Relaxed structures: Fm-3m Al(110) on P-3m1 CaCd2P2(10-11)

12 cells of Al(110) on 4 of CaCd2P2(10-11), with [1-10] along [1-210]; the film is strained by +1.4% and −0.3% in the plane and −0.1% along its normal. The learned potential PET-MAD placed the film on the substrate, for up to three pairs of terminations. DFT then relaxed up to 6 Å on each side of the interface, with the rest of the substrate held and the rest of the film rigid, and the same atoms of each slab alone.

The interface (Al108Ca28Cd56P56), relaxed in r2SCAN+rVV10:
248
Lattice="-8.5548 0 0 0 -15.8586 0 0 0 48" pbc="T T F"
Cd -8.553 -13.773 7.04
Cd -4.276 -13.773 7.04
Cd -6.414 -5.844 7.04
Cd -2.137 -5.844 7.04
P -6.414 -12.389 7.23
P -2.136 -12.389 7.23
P -8.553 -4.46 7.23
P -4.275 -4.46 7.23
Ca -4.279 -10.36 7.667
Ca -0.002 -10.36 7.667
Ca -6.418 -2.431 7.667
Ca -2.14 -2.431 7.667
P -6.418 -8.325 7.819
P -2.141 -8.325 7.819
P -4.28 -0.396 7.819
P -0.002 -0.396 7.819
Cd -6.417 -15.08 8.706
Cd -2.14 -15.08 8.706
Cd -4.279 -7.15 8.706
Cd -0.001 -7.15 8.706
Cd -6.415 -12.082 9.821
Cd -2.138 -12.082 9.821
Cd -8.554 -4.153 9.821
Cd -4.277 -4.153 9.821
P -4.277 -10.742 10.575
P 0.001 -10.742 10.575
P -6.415 -2.813 10.575
P -2.138 -2.813 10.575
Ca -6.417 -8.664 10.879
Ca -2.139 -8.664 10.879
Ca -4.278 -0.735 10.879
Ca 0 -0.735 10.879
P -6.417 -14.506 11.216
P -2.139 -14.506 11.216
P -4.278 -6.576 11.216
P -0.001 -6.576 11.216
Cd -4.277 -13.183 11.867
Cd 0 -13.183 11.867
Cd -6.416 -5.253 11.867
Cd -2.139 -5.253 11.867
Cd -4.277 -10.321 13.148
Cd 0 -10.321 13.148
Cd -6.416 -2.392 13.148
Cd -2.139 -2.392 13.148
P -6.416 -8.985 13.838
P -2.139 -8.985 13.838
P -4.277 -1.055 13.838
P 0 -1.055 13.838
Ca -6.416 -14.851 14.145
Ca -2.139 -14.851 14.145
Ca -4.277 -6.922 14.145
Ca 0 -6.922 14.145
P -4.277 -12.789 14.452
P 0 -12.789 14.452
P -6.416 -4.86 14.452
P -2.139 -4.86 14.452
Cd -6.416 -11.452 15.142
Cd -2.139 -11.452 15.142
Cd -4.277 -3.523 15.142
Cd 0 -3.523 15.142
Cd -6.416 -8.591 16.423
Cd -2.139 -8.591 16.423
Cd -4.277 -0.661 16.423
Cd 0 -0.661 16.423
P -6.416 -15.183 17.114
P -2.139 -15.183 17.114
P -4.277 -7.254 17.114
P 0 -7.254 17.114
Ca -4.277 -13.121 17.42
Ca 0 -13.121 17.42
Ca -6.416 -5.192 17.42
Ca -2.139 -5.192 17.42
P -6.416 -11.058 17.727
P -2.139 -11.058 17.727
P -4.277 -3.129 17.727
P 0 -3.129 17.727
Cd -4.277 -9.722 18.417
Cd 0 -9.722 18.417
Cd -6.416 -1.792 18.417
Cd -2.139 -1.792 18.417
Cd -6.416 -14.79 19.699
Cd -2.139 -14.79 19.699
Cd -4.277 -6.86 19.699
Cd 0 -6.86 19.699
P -4.277 -13.453 20.389
P 0 -13.453 20.389
P -6.416 -5.524 20.389
P -2.139 -5.524 20.389
Ca -6.416 -11.39 20.696
Ca -2.139 -11.39 20.696
Ca -4.277 -3.461 20.696
Ca 0 -3.461 20.696
P -4.277 -9.328 21.002
P 0 -9.328 21.002
P -6.416 -1.399 21.002
P -2.139 -1.399 21.002
Cd -6.416 -7.991 21.693
Cd -2.139 -7.991 21.693
Cd -4.277 -0.062 21.693
Cd 0 -0.062 21.693
Cd -4.277 -13.059 22.974
Cd 0 -13.059 22.974
Cd -6.416 -5.13 22.974
Cd -2.139 -5.13 22.974
P -6.41 -11.726 23.633
P -0.005 -3.797 23.633
P -2.139 -11.716 23.672
P -4.277 -3.787 23.672
Ca -8.537 -9.647 23.952
Ca -4.279 -9.65 23.955
Ca -6.434 -1.717 23.953
Ca -2.137 -1.72 23.955
P -4.291 -15.541 24.289
P -0.014 -15.543 24.251
P -6.403 -7.614 24.251
P -2.125 -7.611 24.288
Cd -6.441 -14.207 24.919
Cd -2.145 -14.204 24.859
Cd -8.53 -6.278 24.918
Cd -4.271 -6.274 24.859
Cd -6.441 -11.235 26.181
Cd -2.112 -11.132 26.209
Cd -8.531 -3.305 26.18
Cd -4.305 -3.203 26.21
P -8.494 -9.849 26.984
P -6.479 -1.92 26.988
P -4.307 -9.921 27.061
P -2.111 -1.992 27.061
Ca -0.026 -15.775 27.244
Ca -6.391 -7.846 27.244
Ca -4.299 -15.788 27.369
P -2.13 -13.674 27.394
Ca -2.117 -7.859 27.369
P -4.286 -5.745 27.394
P -6.487 -13.694 27.457
P -8.485 -5.764 27.456
Cd -4.286 -12.351 28.172
Cd -2.13 -4.422 28.172
Cd -0.094 -12.155 28.273
Cd -6.323 -4.229 28.272
Al -4.635 -9.898 29.604
Al -1.784 -1.969 29.604
Al -7.53 -9.937 29.74
Al -7.44 -2.007 29.736
Al -1.82 -14.068 29.808
Al -4.598 -6.139 29.808
Al -7.353 -14.065 29.893
Al -7.62 -6.136 29.892
Al -1.811 -10.017 29.979
Al -4.606 -2.087 29.98
Al -4.642 -14.089 30.204
Al -1.777 -6.16 30.204
Al -6.08 -8.03 31.127
Al -0.338 -0.102 31.126
Al -3.22 -11.995 31.195
Al -0.341 -12.038 31.179
Al -6.059 -11.944 31.162
Al -3.275 -8.093 31.233
Al -6.077 -4.108 31.178
Al -3.198 -4.066 31.195
Al -0.359 -4.014 31.159
Al -3.143 -0.164 31.233
Al -0.347 -8.118 31.271
Al -6.071 -0.188 31.271
Al -1.768 -13.997 32.648
Al -7.47 -10.045 32.634
Al -4.66 -10.04 32.625
Al -4.651 -6.067 32.648
Al -7.503 -2.115 32.633
Al -1.759 -2.11 32.625
Al -7.489 -13.992 32.667
Al -1.795 -10.049 32.681
Al -7.484 -6.062 32.667
Al -4.624 -2.119 32.681
Al -4.619 -14.002 32.769
Al -1.8 -6.072 32.769
Al -6.069 -12.007 34.035
Al -3.192 -12.009 34.038
Al -0.361 -12.022 34.04
Al -6.061 -8.057 34.026
Al -3.239 -8.069 34.05
Al -6.057 -4.093 34.04
Al -3.227 -4.08 34.038
Al -0.349 -4.078 34.035
Al -3.179 -0.14 34.05
Al -0.358 -0.128 34.026
Al -0.348 -8.071 34.054
Al -6.071 -0.142 34.054
Al -7.487 -14.002 35.456
Al -4.635 -14.002 35.456
Al -1.784 -14.002 35.456
Al -7.487 -10.037 35.456
Al -4.635 -10.037 35.456
Al -1.784 -10.037 35.456
Al -7.487 -6.073 35.456
Al -4.635 -6.073 35.456
Al -1.784 -6.073 35.456
Al -7.487 -2.108 35.456
Al -4.635 -2.108 35.456
Al -1.784 -2.108 35.456
Al -6.06 -12.021 36.886
Al -3.209 -12.021 36.886
Al -0.357 -12.021 36.886
Al -6.06 -8.057 36.886
Al -3.209 -8.057 36.886
Al -0.357 -8.057 36.886
Al -6.06 -4.092 36.886
Al -3.209 -4.092 36.886
Al -0.357 -4.092 36.886
Al -6.06 -0.128 36.886
Al -3.209 -0.128 36.886
Al -0.357 -0.128 36.886
Al -7.486 -14.003 38.254
Al -4.634 -14.003 38.254
Al -1.782 -14.003 38.254
Al -7.486 -10.039 38.254
Al -4.634 -10.039 38.254
Al -1.782 -10.039 38.254
Al -7.486 -6.074 38.254
Al -4.634 -6.074 38.254
Al -1.782 -6.074 38.254
Al -7.486 -2.11 38.254
Al -4.634 -2.11 38.254
Al -1.782 -2.11 38.254
Al -6.06 -12.021 39.717
Al -3.209 -12.021 39.717
Al -0.357 -12.021 39.717
Al -6.06 -8.057 39.717
Al -3.209 -8.057 39.717
Al -0.357 -8.057 39.717
Al -6.06 -4.092 39.717
Al -3.209 -4.092 39.717
Al -0.357 -4.092 39.717
Al -6.06 -0.127 39.717
Al -3.209 -0.127 39.717
Al -0.357 -0.127 39.717
Al -7.486 -14.006 41.026
Al -4.634 -14.006 41.026
Al -1.782 -14.006 41.026
Al -7.486 -10.041 41.026
Al -4.634 -10.041 41.026
Al -1.782 -10.041 41.026
Al -7.486 -6.077 41.026
Al -4.634 -6.077 41.026
Al -1.782 -6.077 41.026
Al -7.486 -2.112 41.026
Al -4.634 -2.112 41.026
Al -1.782 -2.112 41.026

The strained slab of Fm-3m Al(110) alone (Al108), relaxed in r2SCAN+rVV10:
108
Lattice="-8.5548 0 0 0 -15.8586 0 0 0 25.6" pbc="T T F"
Al -7.489 -14.003 7.209
Al -4.637 -14.003 7.21
Al -1.786 -14.003 7.21
Al -7.489 -10.039 7.21
Al -4.637 -10.039 7.21
Al -1.786 -10.039 7.21
Al -7.489 -6.074 7.21
Al -4.637 -6.074 7.209
Al -1.786 -6.074 7.21
Al -7.489 -2.109 7.209
Al -4.637 -2.109 7.209
Al -1.786 -2.109 7.209
Al -6.063 -12.021 8.546
Al -3.212 -12.021 8.546
Al -0.36 -12.021 8.546
Al -6.063 -8.056 8.546
Al -3.212 -8.056 8.546
Al -0.36 -8.056 8.546
Al -6.063 -4.092 8.546
Al -3.212 -4.092 8.546
Al -0.36 -4.092 8.546
Al -6.063 -0.127 8.546
Al -3.212 -0.127 8.546
Al -0.36 -0.127 8.546
Al -7.489 -14.002 10
Al -4.638 -14.002 10
Al -1.786 -14.002 10
Al -7.489 -10.038 10
Al -4.638 -10.038 10
Al -1.786 -10.038 10
Al -7.489 -6.073 10
Al -4.637 -6.073 10
Al -1.786 -6.073 10
Al -7.489 -2.108 10
Al -4.638 -2.108 10
Al -1.786 -2.108 10
Al -6.064 -12.02 11.368
Al -3.212 -12.019 11.368
Al -0.361 -12.019 11.368
Al -6.064 -8.055 11.368
Al -3.212 -8.055 11.368
Al -0.361 -8.055 11.368
Al -6.064 -4.09 11.368
Al -3.212 -4.09 11.368
Al -0.361 -4.09 11.368
Al -6.064 -0.126 11.368
Al -3.212 -0.126 11.368
Al -0.361 -0.126 11.368
Al -7.49 -14.002 12.795
Al -4.639 -14.002 12.795
Al -1.787 -14.002 12.795
Al -7.49 -10.037 12.795
Al -4.639 -10.037 12.795
Al -1.787 -10.037 12.795
Al -7.49 -6.072 12.795
Al -4.639 -6.072 12.795
Al -1.787 -6.072 12.795
Al -7.49 -2.108 12.795
Al -4.639 -2.108 12.795
Al -1.787 -2.108 12.795
Al -6.064 -12.021 14.226
Al -3.212 -12.021 14.226
Al -0.361 -12.021 14.226
Al -6.064 -8.056 14.226
Al -3.212 -8.056 14.226
Al -0.361 -8.056 14.226
Al -6.064 -4.092 14.226
Al -3.212 -4.092 14.226
Al -0.361 -4.092 14.226
Al -6.064 -0.127 14.226
Al -3.212 -0.127 14.226
Al -0.361 -0.127 14.226
Al -7.489 -14.003 15.594
Al -4.638 -14.003 15.594
Al -1.786 -14.003 15.594
Al -7.489 -10.038 15.594
Al -4.638 -10.038 15.594
Al -1.786 -10.038 15.594
Al -7.489 -6.074 15.594
Al -4.638 -6.074 15.594
Al -1.786 -6.074 15.594
Al -7.489 -2.109 15.594
Al -4.638 -2.109 15.594
Al -1.786 -2.109 15.594
Al -6.064 -12.021 17.057
Al -3.212 -12.021 17.057
Al -0.361 -12.021 17.057
Al -6.064 -8.056 17.057
Al -3.212 -8.056 17.057
Al -0.361 -8.056 17.057
Al -6.064 -4.091 17.057
Al -3.212 -4.091 17.057
Al -0.361 -4.091 17.057
Al -6.064 -0.127 17.057
Al -3.212 -0.127 17.057
Al -0.361 -0.127 17.057
Al -7.489 -14.005 18.366
Al -4.638 -14.005 18.366
Al -1.786 -14.005 18.366
Al -7.489 -10.041 18.366
Al -4.638 -10.041 18.366
Al -1.786 -10.041 18.366
Al -7.489 -6.076 18.366
Al -4.638 -6.076 18.366
Al -1.786 -6.076 18.366
Al -7.489 -2.112 18.366
Al -4.638 -2.112 18.366
Al -1.786 -2.112 18.366
